Relaxed structures from a DFT study of interstitial Cu at the Σ5 (310)[001] symmetric tilt grain boundary in diamond-cubic Si

They can include metastable forms and reference structures, such as a clean host or a free molecule. Learned potentials proposed many of the starting structures, and made any amorphous part.

A periodic cell (CuSi144, charge +1), relaxed in r2SCAN:
145
Lattice="5.4442 8.6081 0 -5.4442 8.6081 0 0 0 31.271" pbc="T T T"
Si -0.726 3.43 0.372
Si -0.726 12.039 0.373
Si -2.533 10.487 0.895
Si 2.913 10.487 0.894
Si -1.736 5.472 0.973
Si -1.736 14.081 0.975
Si -0.309 7.249 1.678
Si -0.305 15.858 1.677
Si 1.072 3.028 1.876
Si 1.075 11.639 1.875
Si -1.618 9.036 2.54
Si 3.833 9.039 2.537
Si 2.344 4.779 2.727
Si 2.348 13.39 2.729
Si 1.022 6.527 3.496
Si -0.264 10.699 3.546
Si 1.024 15.134 3.497
Si -0.257 2.089 3.553
Si -3.017 8.229 4.301
Si 2.449 8.21 4.296
Si -1.653 3.854 4.35
Si -1.662 12.457 4.352
Si -0.307 5.602 5.205
Si 1.128 9.908 5.233
Si -0.326 14.218 5.194
Si -4.353 9.895 5.273
Si -1.68 7.32 6.049
Si 3.768 7.326 6.068
Si -3.01 11.631 6.095
Si 2.459 11.632 6.101
Si 1.061 4.753 6.922
Si -0.256 9.042 6.917
Si 1.022 13.318 6.902
Si 5.156 9.022 6.957
Si -3.074 6.41 7.789
Si 2.415 6.452 7.808
Si -1.643 10.774 7.806
Si 3.807 10.758 7.817
Si -0.29 3.904 8.646
Cu -1.636 8.135 8.689
Si -4.408 8.16 8.701
Si 1.073 8.162 8.705
Si -0.292 12.504 8.674
Si -3.041 9.933 9.543
Si 2.442 9.901 9.527
Si -1.681 5.58 9.569
Si -1.679 14.204 9.558
Si 1.061 3.062 10.371
Si 1.099 11.637 10.351
Si -0.319 15.913 10.432
Si -0.271 7.287 10.482
Si 2.454 4.692 11.326
Si -1.657 9.07 11.29
Si 3.783 9.065 11.27
Si 2.428 13.309 11.334
Si -0.268 2.217 12.082
Si -0.247 10.836 12.072
Si 1.014 14.996 12.138
Si 1.056 6.367 12.185
Si -3.107 8.13 12.905
Si 2.355 8.145 12.91
Si -1.624 3.876 13.092
Si -1.613 12.479 13.094
Si -4.374 9.887 13.754
Si 1.067 9.887 13.757
Si -0.319 5.658 13.971
Si -0.312 14.272 13.958
Si -1.74 7.445 14.66
Si 3.708 7.441 14.665
Si -2.535 11.034 14.739
Si 2.908 11.035 14.739
Si -0.729 9.485 15.262
Si 4.717 9.485 15.262
Si 0.728 5.178 16.04
Si 0.727 13.788 16.032
Si 1.735 3.136 16.634
Si -2.916 6.734 16.554
Si 2.529 6.734 16.557
Si 1.733 11.746 16.634
Si 0.308 1.361 17.34
Si 0.307 9.969 17.34
Si -1.075 5.585 17.535
Si -1.073 14.192 17.533
Si -3.829 8.181 18.202
Si 1.615 8.182 18.203
Si -2.349 3.833 18.386
Si -2.347 12.44 18.387
Si -1.028 2.087 19.154
Si 0.254 6.527 19.214
Si -1.027 10.694 19.155
Si 0.255 15.134 19.213
Si 1.653 4.763 20.008
Si -2.437 8.998 19.962
Si 3.007 8.999 19.962
Si 1.653 13.371 20.009
Si 0.316 3.005 20.855
Si -1.1 7.327 20.931
Si 4.345 7.327 20.93
Si 0.316 11.613 20.856
Si -3.772 9.895 21.715
Si 1.673 9.895 21.715
Si -2.442 5.585 21.753
Si 3.002 5.586 21.752
Si -1.061 3.857 22.569
Si -5.156 8.201 22.61
Si 0.288 8.202 22.611
Si -1.061 12.465 22.569
Si -3.811 6.456 23.454
Si 1.633 6.456 23.454
Si -2.415 10.76 23.454
Si 3.029 10.76 23.454
Si 0.289 4.71 24.297
Si -1.061 9.056 24.339
Si 4.384 9.056 24.338
Si 0.289 13.319 24.297
Si 1.673 3.018 25.193
Si -2.441 7.327 25.155
Si 3.003 7.327 25.154
Si 1.673 11.626 25.193
Si -1.098 5.586 25.977
Si -1.098 14.194 25.977
Si 0.318 1.299 26.052
Si 0.318 9.907 26.052
Si -2.435 3.914 26.946
Si -3.788 8.15 26.899
Si 1.656 8.15 26.898
Si -2.435 12.522 26.946
Si 0.257 6.387 27.693
Si 0.257 14.995 27.694
Si -1.025 2.219 27.753
Si -1.025 10.827 27.753
Si -2.345 9.08 28.521
Si 3.099 9.08 28.521
Si 1.619 4.732 28.705
Si 1.618 13.339 28.705
Si -1.07 7.329 29.373
Si 4.374 7.329 29.374
Si 0.311 2.944 29.566
Si 0.31 11.552 29.567
Si -3.707 9.775 30.273
Si 1.736 9.775 30.273
Si -2.911 6.18 30.351
Si 2.533 6.181 30.352
Si -4.712 7.733 30.873
Si 0.73 7.733 30.875

A periodic cell (CuSi144, charge +1), relaxed in r2SCAN:
145
Lattice="5.4442 8.6081 0 -5.4442 8.6081 0 0 0 31.271" pbc="T T T"
Si -0.723 3.429 0.368
Si -0.726 12.035 0.372
Si -2.533 10.484 0.894
Si 2.916 10.485 0.887
Si -1.736 5.469 0.971
Si -1.736 14.078 0.972
Si -0.309 7.246 1.674
Si -0.307 15.853 1.674
Si 1.073 3.029 1.873
Si 1.079 11.637 1.871
Si -1.627 9.026 2.537
Si 3.838 9.042 2.531
Si 2.346 4.781 2.725
Si 2.349 13.387 2.729
Si 1.015 6.519 3.496
Si -0.28 10.703 3.526
Si 1.03 15.138 3.492
Si -0.254 2.086 3.55
Si -1.651 3.845 4.346
Si -3.008 8.222 4.312
Si 2.44 8.214 4.282
Si -1.671 12.454 4.356
Si -0.322 5.605 5.201
Si 1.079 9.908 5.246
Si -0.283 14.175 5.19
Si -4.349 9.9 5.27
Si 3.8 7.287 6.032
Si -1.678 7.317 6.064
Si -3.003 11.631 6.112
Si 2.452 11.648 6.105
Si 1.055 4.759 6.913
Si 1.061 13.36 6.944
Si -0.305 9.013 6.976
Si 5.173 9.022 6.966
Cu 2.449 9.004 7.084
Si -3.028 6.464 7.816
Si 2.408 6.451 7.825
Si -1.639 10.771 7.821
Si 3.851 10.819 7.839
Si -0.252 3.946 8.693
Si -4.39 8.16 8.711
Si -0.297 12.514 8.665
Si 0.994 8.132 8.767
Si -3.003 9.889 9.522
Si 2.435 9.898 9.543
Si -1.696 5.594 9.573
Si -1.674 14.209 9.572
Si 1.079 11.64 10.35
Si 1.106 3.021 10.365
Si -0.313 15.918 10.43
Si -0.358 7.291 10.492
Si 2.44 4.696 11.328
Si -1.675 9.079 11.289
Si 3.791 9.06 11.277
Si 2.428 13.296 11.331
Si -0.261 2.222 12.073
Si -0.26 10.831 12.076
Si 1.02 14.995 12.137
Si 1.029 6.381 12.155
Si -3.107 8.135 12.91
Si 2.345 8.139 12.903
Si -1.621 3.874 13.089
Si -1.616 12.487 13.091
Si -4.381 9.888 13.756
Si 1.068 9.889 13.753
Si -0.315 5.66 13.962
Si -0.312 14.275 13.955
Si -1.74 7.442 14.66
Si 3.705 7.444 14.658
Si -2.536 11.035 14.733
Si 2.908 11.036 14.737
Si -0.729 9.485 15.258
Si 4.713 9.486 15.262
Si 0.726 5.178 16.034
Si 0.727 13.79 16.029
Si 1.735 3.137 16.63
Si -2.914 6.733 16.554
Si 2.528 6.733 16.551
Si 1.733 11.747 16.63
Si 0.308 1.361 17.337
Si 0.307 9.969 17.335
Si -1.074 5.583 17.533
Si -1.074 14.193 17.529
Si -3.829 8.181 18.2
Si 1.615 8.181 18.198
Si -2.348 3.832 18.383
Si -2.347 12.441 18.382
Si -1.027 2.085 19.151
Si 0.256 6.526 19.211
Si -1.027 10.694 19.15
Si 0.255 15.133 19.21
Si 1.654 4.762 20.005
Si -2.436 8.998 19.958
Si 3.007 8.998 19.958
Si 1.653 13.37 20.006
Si 0.317 3.004 20.852
Si -1.099 7.326 20.927
Si 4.345 7.326 20.926
Si 0.317 11.612 20.852
Si -2.442 5.584 21.749
Si 3.003 5.584 21.749
Si -3.771 9.893 21.711
Si 1.673 9.893 21.711
Si -1.061 3.855 22.566
Si -5.155 8.2 22.607
Si 0.289 8.2 22.607
Si -1.061 12.463 22.566
Si 3.03 10.758 23.45
Si -3.81 6.454 23.45
Si 1.634 6.454 23.45
Si -2.414 10.758 23.45
Si 0.29 4.708 24.293
Si -1.06 9.054 24.335
Si 4.384 9.053 24.335
Si 0.29 13.316 24.293
Si 1.674 3.015 25.189
Si -2.441 7.324 25.151
Si 3.004 7.324 25.15
Si 1.674 11.623 25.189
Si 0.319 1.296 26.048
Si -1.098 5.583 25.974
Si 0.319 9.904 26.049
Si -1.097 14.19 25.974
Si -2.435 3.91 26.942
Si -3.788 8.146 26.895
Si 1.656 8.146 26.894
Si -2.434 12.518 26.942
Si -1.025 2.215 27.749
Si 0.258 6.383 27.69
Si 0.258 14.991 27.69
Si -1.025 10.823 27.75
Si -2.344 9.075 28.518
Si 3.1 9.076 28.516
Si 1.619 4.728 28.701
Si 1.618 13.336 28.702
Si -1.069 7.325 29.371
Si 4.375 7.326 29.371
Si 0.312 2.941 29.562
Si 0.311 11.548 29.564
Si -2.913 6.177 30.349
Si 2.533 6.176 30.348
Si -3.707 9.772 30.27
Si 1.737 9.771 30.268
Si -4.713 7.73 30.871
Si 0.731 7.729 30.872

A periodic cell (CuSi144, charge +1), relaxed in r2SCAN:
145
Lattice="5.4442 8.6081 0 -5.4442 8.6081 0 0 0 31.271" pbc="T T T"
Si -0.723 3.428 0.374
Si -0.724 12.037 0.372
Si -2.53 10.485 0.896
Si 2.915 10.486 0.896
Si -1.735 5.47 0.972
Si -1.733 14.081 0.97
Si -0.31 7.247 1.677
Si -0.307 15.859 1.678
Si 1.074 3.022 1.879
Si 1.075 11.636 1.875
Si -1.615 9.036 2.542
Si 3.829 9.037 2.543
Si 2.341 4.784 2.717
Si 2.347 13.389 2.726
Si 1.02 6.525 3.496
Si 1.027 15.137 3.495
Si -0.264 2.092 3.558
Si -0.245 10.682 3.552
Si -2.995 8.212 4.31
Si 2.426 8.224 4.297
Si -1.629 12.469 4.311
Si -1.662 3.85 4.352
Si -0.321 5.6 5.197
Si -0.301 14.209 5.202
Si -4.349 9.882 5.266
Si 1.097 9.892 5.285
Si 3.73 7.28 6.044
Si -1.67 7.319 6.067
Si 2.443 11.637 6.099
Si -2.965 11.654 6.066
Si 1.052 4.764 6.924
Si 5.116 8.962 6.945
Si 1.057 13.356 6.931
Si -0.286 9.007 6.965
Cu 1.045 2.153 7.816
Si -3.03 6.459 7.802
Si 2.414 6.453 7.831
Si -1.62 10.76 7.817
Si 3.789 10.76 7.817
Si -0.329 3.951 8.688
Si -4.393 8.148 8.71
Si 1.056 8.164 8.703
Si -0.287 12.514 8.668
Si 2.442 9.884 9.534
Si -1.716 5.632 9.59
Si -2.966 9.867 9.568
Si -1.672 14.201 9.566
Si 1.094 11.629 10.349
Si 1.093 3.03 10.367
Si -0.304 7.312 10.431
Si -0.323 15.921 10.436
Si 2.445 4.701 11.323
Si -1.632 9.052 11.323
Si 3.779 9.063 11.281
Si 2.423 13.298 11.336
Si -0.268 2.214 12.075
Si 1.023 6.384 12.139
Si -0.249 10.84 12.081
Si 1.016 14.997 12.138
Si -3.108 8.13 12.916
Si 2.342 8.133 12.907
Si -1.62 3.877 13.09
Si -1.619 12.486 13.092
Si -4.376 9.891 13.754
Si 1.07 9.885 13.758
Si -0.312 5.664 13.955
Si -0.315 14.276 13.957
Si -1.738 7.441 14.664
Si 3.704 7.444 14.661
Si -2.535 11.037 14.737
Si 2.91 11.036 14.737
Si -0.73 9.486 15.261
Si 4.716 9.486 15.26
Si 0.727 5.181 16.03
Si 0.726 13.79 16.03
Si 1.734 3.14 16.631
Si -2.916 6.733 16.555
Si 2.529 6.735 16.554
Si 1.733 11.748 16.631
Si 0.308 1.363 17.337
Si 0.308 9.971 17.338
Si -1.072 5.585 17.532
Si -1.073 14.194 17.532
Si -3.829 8.183 18.201
Si 1.615 8.183 18.201
Si -2.348 3.834 18.384
Si -2.347 12.442 18.384
Si -1.027 2.087 19.152
Si 0.255 6.527 19.212
Si -1.027 10.696 19.153
Si 0.255 15.135 19.212
Si 1.654 4.764 20.007
Si -2.436 9 19.96
Si 3.008 9 19.959
Si 1.654 13.372 20.007
Si 0.317 3.006 20.853
Si -1.099 7.328 20.928
Si 4.345 7.328 20.928
Si 0.317 11.614 20.854
Si -3.771 9.896 21.713
Si 1.673 9.896 21.713
Si -2.442 5.587 21.751
Si 3.003 5.587 21.751
Si -1.06 3.858 22.567
Si -5.155 8.203 22.609
Si 0.289 8.203 22.609
Si -1.06 12.466 22.568
Si -3.81 6.457 23.452
Si 1.634 6.457 23.452
Si -2.414 10.761 23.452
Si 3.03 10.761 23.452
Si 0.29 4.711 24.295
Si -1.059 9.057 24.337
Si 4.385 9.057 24.337
Si 0.29 13.319 24.295
Si 1.674 3.019 25.192
Si -2.44 7.327 25.153
Si 3.004 7.327 25.153
Si 1.675 11.627 25.192
Si -1.097 5.586 25.976
Si -1.097 14.194 25.976
Si 0.319 1.3 26.051
Si 0.319 9.908 26.051
Si -2.434 3.914 26.945
Si -3.787 8.151 26.897
Si 1.657 8.151 26.898
Si -2.434 12.522 26.944
Si 0.258 6.387 27.692
Si 0.258 14.995 27.692
Si -1.024 2.219 27.753
Si -1.024 10.827 27.752
Si -2.343 9.08 28.52
Si 3.101 9.08 28.52
Si 1.619 4.732 28.704
Si 1.619 13.34 28.704
Si -1.069 7.329 29.373
Si 4.377 7.33 29.373
Si 0.313 2.944 29.567
Si 0.312 11.552 29.566
Si 2.534 6.181 30.349
Si -3.705 9.775 30.273
Si 1.738 9.775 30.274
Si -2.911 6.18 30.35
Si -4.712 7.733 30.874
Si 0.731 7.733 30.874

A periodic cell (CuSi144, charge +1), relaxed in r2SCAN:
145
Lattice="5.4442 8.6081 0 -5.4442 8.6081 0 0 0 31.271" pbc="T T T"
Si -0.728 3.425 0.373
Si -0.727 12.032 0.375
Si -2.533 10.483 0.897
Si 2.911 10.482 0.897
Si -1.736 5.471 0.97
Si -1.739 14.075 0.972
Si -0.31 7.248 1.679
Si -0.313 15.852 1.677
Si 1.072 3.026 1.875
Si 1.071 11.629 1.879
Si -1.616 9.035 2.544
Si 3.828 9.034 2.542
Si 2.345 4.779 2.727
Si 2.339 13.39 2.718
Si 1.026 6.529 3.495
Si 1.019 15.132 3.496
Si -0.247 2.072 3.553
Si -0.265 10.699 3.558
Si -1.629 3.86 4.311
Si -3.018 8.223 4.298
Si 2.448 8.211 4.311
Si -1.661 12.458 4.352
Si -0.301 5.601 5.202
Si -0.32 14.208 5.198
Si -4.347 9.893 5.285
Si 1.096 9.883 5.267
Si -1.713 7.282 6.044
Si 3.775 7.32 6.068
Si -3 11.637 6.099
Si 2.481 11.655 6.066
Si 1.058 4.75 6.931
Si -0.326 8.963 6.946
Si 1.054 13.374 6.924
Si 5.159 9.008 6.965
Si -3.028 6.455 7.831
Si 2.416 6.461 7.803
Si -1.653 10.762 7.817
Cu 1.045 10.763 7.817
Si 3.827 10.762 7.817
Si -0.285 3.907 8.669
Si 1.054 8.15 8.71
Si -4.386 8.166 8.704
Si -0.326 12.561 8.688
Si -3 9.886 9.535
Si -1.669 5.595 9.566
Si 2.481 9.869 9.568
Si -1.714 14.242 9.59
Si 1.097 3.022 10.349
Si -0.321 7.315 10.436
Si 1.096 11.64 10.368
Si -0.302 15.922 10.432
Si 2.425 4.691 11.337
Si -1.662 9.064 11.282
Si 3.814 9.054 11.324
Si 2.448 13.311 11.323
Si -0.247 2.233 12.081
Si 1.018 6.39 12.138
Si -0.265 10.823 12.075
Si 1.026 14.993 12.139
Si -3.1 8.134 12.907
Si 2.338 8.131 12.916
Si -1.617 3.878 13.092
Si -1.618 12.485 13.09
Si -4.373 9.886 13.759
Si 1.07 9.892 13.755
Si -0.314 5.668 13.957
Si -0.31 14.272 13.955
Si -1.739 7.444 14.662
Si 3.708 7.441 14.664
Si -2.533 11.036 14.737
Si 2.91 11.038 14.738
Si -0.727 9.486 15.26
Si 4.716 9.486 15.261
Si 0.726 5.181 16.03
Si 0.727 13.789 16.03
Si 1.733 3.139 16.631
Si -2.915 6.734 16.554
Si 2.529 6.733 16.556
Si 1.734 11.747 16.632
Si 0.307 1.361 17.339
Si 0.308 9.969 17.338
Si -1.074 5.584 17.532
Si -1.073 14.191 17.532
Si -3.83 8.181 18.201
Si 1.614 8.181 18.201
Si -2.348 3.832 18.385
Si -2.349 12.44 18.384
Si -1.029 2.085 19.153
Si 0.253 6.525 19.212
Si -1.029 10.693 19.152
Si 0.254 15.133 19.212
Si 1.652 4.761 20.007
Si -2.438 8.998 19.96
Si 3.006 8.998 19.96
Si 1.652 13.37 20.007
Si 0.315 3.004 20.854
Si -1.101 7.326 20.929
Si 4.343 7.326 20.929
Si 0.314 11.612 20.853
Si -3.774 9.893 21.713
Si 1.67 9.893 21.713
Si -2.444 5.584 21.751
Si 3 5.584 21.751
Si -1.063 3.855 22.568
Si -5.158 8.2 22.609
Si 0.286 8.2 22.609
Si -1.064 12.463 22.568
Si -3.814 6.454 23.452
Si 1.631 6.454 23.452
Si -2.417 10.758 23.452
Si 3.027 10.758 23.453
Si 0.286 4.708 24.296
Si -1.064 9.053 24.337
Si 4.381 9.053 24.337
Si 0.286 13.316 24.296
Si 1.67 3.015 25.192
Si -2.444 7.324 25.154
Si 3 7.324 25.153
Si 1.67 11.623 25.192
Si -1.101 5.583 25.976
Si -1.101 14.191 25.976
Si 0.315 1.296 26.051
Si 0.314 9.904 26.051
Si -2.438 3.91 26.945
Si -3.792 8.147 26.898
Si 1.652 8.147 26.898
Si -2.438 12.519 26.945
Si 0.254 6.383 27.692
Si 0.254 14.992 27.693
Si -1.029 2.215 27.752
Si -1.029 10.824 27.753
Si -2.349 9.076 28.521
Si 3.096 9.076 28.52
Si 1.614 4.728 28.704
Si 1.615 13.336 28.704
Si -1.073 7.326 29.373
Si 4.37 7.325 29.373
Si 0.307 2.94 29.566
Si 0.308 11.548 29.567
Si -2.915 6.177 30.349
Si -3.711 9.771 30.274
Si 1.734 9.771 30.274
Si 2.529 6.176 30.35
Si -4.718 7.729 30.874
Si 0.728 7.729 30.874

A periodic cell (CuSi144, charge +1), relaxed in r2SCAN:
145
Lattice="5.4442 8.6081 0 -5.4442 8.6081 0 0 0 31.271" pbc="T T T"
Si -0.73 3.43 0.375
Si -0.732 12.037 0.371
Si -2.537 10.488 0.896
Si 2.908 10.488 0.899
Si -1.74 5.473 0.973
Si -1.739 14.079 0.975
Si -0.315 7.255 1.671
Si -0.311 15.856 1.678
Si 1.069 3.028 1.879
Si 1.064 11.636 1.877
Si -1.62 9.042 2.543
Si 3.829 9.037 2.542
Si 2.345 4.777 2.73
Si 2.338 13.389 2.723
Si 1.03 6.535 3.478
Si 1.022 15.137 3.496
Si -0.258 2.085 3.557
Si -0.26 10.694 3.559
Si -1.673 3.837 4.344
Si -3.015 8.227 4.302
Si 2.441 8.22 4.305
Si -1.651 12.464 4.356
Si -0.356 5.625 5.142
Si -0.311 14.214 5.203
Si -4.363 9.884 5.283
Si 1.108 9.895 5.268
Si -1.694 7.322 6.06
Si 3.772 7.315 6.061
Si -3.007 11.626 6.089
Si 2.443 11.635 6.111
Si 0.997 4.784 6.866
Si -0.25 8.97 6.94
Si 1.056 13.364 6.922
Si 5.149 9.009 6.968
Si -3.026 6.451 7.817
Si 2.411 6.465 7.808
Si -1.592 10.706 7.794
Si 3.807 10.752 7.812
Cu 2.441 3.906 8.556
Si -0.303 3.901 8.657
Si -4.382 8.163 8.689
Si 1.056 8.156 8.72
Si -0.269 12.501 8.667
Si -2.991 9.875 9.529
Si 2.442 9.891 9.521
Si -1.677 5.597 9.57
Si -1.643 14.234 9.601
Si 1.078 3.005 10.39
Si -0.321 7.31 10.431
Si 1.096 11.622 10.363
Si -0.283 15.955 10.442
Si -1.651 9.068 11.287
Si 3.772 9.067 11.277
Si 2.436 13.299 11.322
Si 2.44 4.699 11.351
Si -0.282 2.209 12.109
Si 1.014 6.393 12.137
Si -0.254 10.827 12.082
Si 1.028 14.991 12.141
Si -3.096 8.133 12.904
Si 2.345 8.131 12.908
Si -1.629 3.886 13.097
Si -1.608 12.477 13.102
Si -4.367 9.881 13.763
Si 1.07 9.882 13.76
Si -0.311 5.666 13.959
Si -0.309 14.274 13.958
Si -1.739 7.442 14.663
Si 3.706 7.441 14.662
Si -2.531 11.034 14.747
Si 2.908 11.034 14.739
Si -0.726 9.482 15.266
Si 4.715 9.483 15.262
Si 0.728 5.181 16.033
Si 0.728 13.788 16.033
Si 1.734 3.139 16.636
Si -2.916 6.733 16.555
Si 2.53 6.734 16.556
Si 1.734 11.746 16.634
Si 0.308 1.362 17.34
Si 0.309 9.969 17.343
Si -1.073 5.585 17.533
Si -1.073 14.192 17.533
Si -3.829 8.182 18.202
Si 1.616 8.181 18.203
Si -2.348 3.834 18.386
Si -2.347 12.442 18.388
Si -1.028 2.087 19.154
Si 0.254 6.526 19.214
Si -1.028 10.695 19.155
Si 0.254 15.135 19.214
Si 1.653 4.763 20.01
Si -2.438 8.999 19.962
Si 3.007 8.999 19.962
Si 1.653 13.371 20.009
Si 0.316 3.006 20.855
Si -1.1 7.327 20.93
Si 4.344 7.328 20.931
Si 0.316 11.614 20.856
Si -3.773 9.895 21.715
Si 1.671 9.895 21.715
Si -2.443 5.586 21.753
Si 3.001 5.587 21.754
Si -1.063 3.857 22.569
Si -5.157 8.202 22.611
Si 0.287 8.202 22.611
Si -1.062 12.466 22.57
Si -3.812 6.457 23.454
Si 1.632 6.457 23.454
Si -2.417 10.761 23.454
Si 3.027 10.761 23.454
Si 0.287 4.711 24.297
Si -1.063 9.056 24.339
Si 4.381 9.057 24.339
Si 0.287 13.32 24.297
Si 1.671 3.019 25.193
Si -2.444 7.328 25.155
Si 3.001 7.328 25.155
Si 1.671 11.627 25.193
Si -1.101 5.586 25.977
Si -1.101 14.195 25.978
Si 0.315 1.3 26.052
Si 0.315 9.908 26.052
Si -2.438 3.915 26.946
Si -3.792 8.151 26.898
Si 1.653 8.151 26.899
Si -2.438 12.523 26.946
Si 0.254 6.387 27.693
Si 0.253 14.996 27.694
Si -1.028 2.22 27.754
Si -1.029 10.828 27.752
Si -2.35 9.082 28.521
Si 3.096 9.081 28.522
Si 1.614 4.732 28.706
Si 1.614 13.341 28.705
Si -1.075 7.331 29.371
Si 4.37 7.329 29.375
Si 0.306 2.945 29.568
Si 0.307 11.553 29.566
Si -3.712 9.775 30.274
Si 1.734 9.778 30.274
Si -2.915 6.181 30.35
Si 2.527 6.181 30.353
Si -4.717 7.733 30.875
Si 0.726 7.736 30.87

A periodic cell (CuSi144, charge +1), relaxed in r2SCAN:
145
Lattice="5.4442 8.6081 0 -5.4442 8.6081 0 0 0 31.271" pbc="T T T"
Si -0.726 3.428 0.374
Si -0.727 12.034 0.372
Si -2.533 10.483 0.893
Si 2.91 10.488 0.89
Si -1.741 5.469 0.973
Si -1.739 14.075 0.973
Si -0.314 7.246 1.674
Si -0.31 15.85 1.677
Si 1.073 3.022 1.878
Si 1.071 11.634 1.877
Si -1.616 9.037 2.54
Si 3.834 9.04 2.529
Si 2.347 4.775 2.729
Si 2.345 13.383 2.73
Si 1.012 6.513 3.491
Si 1.031 15.137 3.494
Si -0.255 2.08 3.557
Si -0.259 10.694 3.554
Si -1.648 3.85 4.348
Si -3.001 8.219 4.302
Si 2.405 8.235 4.26
Si -1.666 12.448 4.358
Si -0.315 5.605 5.21
Si -0.313 14.205 5.19
Si -4.341 9.883 5.271
Si 1.083 9.887 5.278
Si 3.731 7.344 6.019
Si -1.675 7.327 6.06
Si -3.007 11.627 6.105
Si 2.477 11.59 6.088
Si 1.058 4.744 6.923
Si 1.099 13.319 6.902
Si -0.286 9.011 6.972
Si 5.16 9.025 6.963
Si -3.008 6.457 7.816
Si 2.399 6.457 7.816
Si -1.633 10.766 7.801
Si 3.811 10.757 7.832
Cu -0.338 15.065 7.816
Si -0.286 3.903 8.661
Si -4.345 8.203 8.731
Si 1.058 8.171 8.71
Si -0.284 12.497 8.67
Si -2.967 9.932 9.545
Si 2.437 9.895 9.528
Si -1.675 5.587 9.573
Si -1.713 14.179 9.614
Si 1.082 3.027 10.355
Si -0.315 7.309 10.423
Si 1.103 11.639 10.362
Si -0.314 15.925 10.443
Si -1.648 9.064 11.285
Si 3.778 9.074 11.275
Si 2.443 13.303 11.331
Si 2.405 4.678 11.372
Si -0.26 2.22 12.079
Si 1.012 6.401 12.142
Si -0.256 10.833 12.075
Si 1.031 14.993 12.138
Si -3.099 8.139 12.903
Si 2.347 8.139 12.904
Si -1.616 3.877 13.093
Si -1.611 12.482 13.103
Si -4.374 9.888 13.756
Si 1.073 9.891 13.754
Si -0.314 5.668 13.958
Si -0.31 14.279 13.956
Si -1.742 7.445 14.66
Si 3.705 7.446 14.66
Si -2.535 11.034 14.743
Si 2.911 11.039 14.739
Si -0.726 9.486 15.259
Si 4.716 9.488 15.261
Si 0.727 5.184 16.031
Si 0.728 13.793 16.03
Si 1.732 3.141 16.633
Si -2.915 6.737 16.554
Si 2.529 6.736 16.553
Si 1.733 11.75 16.631
Si 0.306 1.363 17.339
Si 0.307 9.972 17.337
Si -1.074 5.587 17.531
Si -1.074 14.195 17.53
Si -3.831 8.184 18.201
Si 1.614 8.184 18.2
Si -2.349 3.836 18.384
Si -2.349 12.444 18.385
Si -1.03 2.088 19.153
Si 0.253 6.528 19.212
Si -1.029 10.696 19.152
Si 0.253 15.136 19.212
Si 1.652 4.765 20.007
Si -2.439 9.001 19.96
Si 3.005 9.001 19.96
Si 1.651 13.373 20.007
Si 0.314 3.007 20.853
Si -1.102 7.329 20.928
Si 4.342 7.328 20.928
Si 0.314 11.615 20.853
Si -3.775 9.896 21.713
Si 1.669 9.896 21.713
Si -2.445 5.587 21.751
Si 2.999 5.587 21.751
Si -1.064 3.857 22.567
Si -5.159 8.203 22.609
Si 0.285 8.202 22.609
Si -1.064 12.465 22.567
Si -3.814 6.457 23.452
Si 1.63 6.457 23.452
Si -2.418 10.761 23.452
Si 3.026 10.761 23.452
Si 0.285 4.711 24.295
Si -1.064 9.056 24.337
Si 4.38 9.056 24.337
Si 0.286 13.319 24.295
Si 1.669 3.018 25.191
Si -2.445 7.326 25.153
Si 3 7.326 25.153
Si 1.67 11.625 25.191
Si -1.102 5.585 25.976
Si -1.102 14.193 25.976
Si 0.314 1.298 26.051
Si 0.314 9.906 26.05
Si -2.439 3.912 26.944
Si -3.793 8.149 26.897
Si 1.652 8.149 26.897
Si -2.439 12.521 26.944
Si 0.253 6.385 27.692
Si 0.253 14.993 27.692
Si -1.029 2.217 27.752
Si -1.03 10.825 27.751
Si -2.349 9.077 28.519
Si 3.096 9.078 28.519
Si 1.614 4.729 28.704
Si 1.614 13.337 28.702
Si -1.074 7.327 29.372
Si 4.37 7.327 29.373
Si 0.308 2.941 29.566
Si 0.306 11.55 29.564
Si -2.915 6.176 30.349
Si -3.711 9.772 30.273
Si 1.732 9.773 30.27
Si 2.529 6.177 30.351
Si -4.716 7.729 30.873
Si 0.727 7.73 30.873
